Relaxed structures: WSeS on Bi2Se3

In the stack, the two sheets are strained by up to about 3% to share a cell.

The stack (Bi8S7Se19W7), relaxed in r2SCAN+rVV10:
41
Lattice="8.4156 0 0 -4.2078 7.2881 0 0 0 27.6047" pbc="T T F"
Se 0 0.001 7.051
Se 4.208 0.002 7.052
Se 2.104 3.642 7.051
Se 6.31 3.644 7.052
Bi 0.002 2.429 8.578
Bi 4.207 2.429 8.575
Bi -2.105 6.073 8.578
Bi 2.103 6.075 8.579
Se 2.1 1.216 10.505
Se 6.312 1.209 10.504
Se 0 4.86 10.503
Se 4.21 4.863 10.504
Bi 4.21 0 12.433
Bi 2.104 3.644 12.429
Bi 6.309 3.647 12.427
Bi 4.207 7.285 12.428
Se 0.009 2.443 13.945
Se 4.211 2.429 13.966
Se -2.104 6.056 13.957
Se 2.09 6.077 13.961
S 5.119 0.862 17.348
S 2.708 2.947 17.35
S 5.724 3.986 17.344
S 0.308 5.027 17.344
S -0.293 1.899 17.368
S 3.325 6.072 17.358
S -2.095 7.121 17.36
W 0.312 0.169 18.914
W 3.317 1.214 18.904
W 6.318 2.252 18.903
W 0.909 3.295 18.904
W 3.919 4.332 18.898
W -1.493 5.377 18.899
W 1.512 6.415 18.897
Se 5.12 0.861 20.623
Se -0.294 1.908 20.63
Se 2.714 2.949 20.624
Se 5.72 3.989 20.622
Se 0.309 5.032 20.621
Se 3.314 6.064 20.624
Se -2.089 7.111 20.629
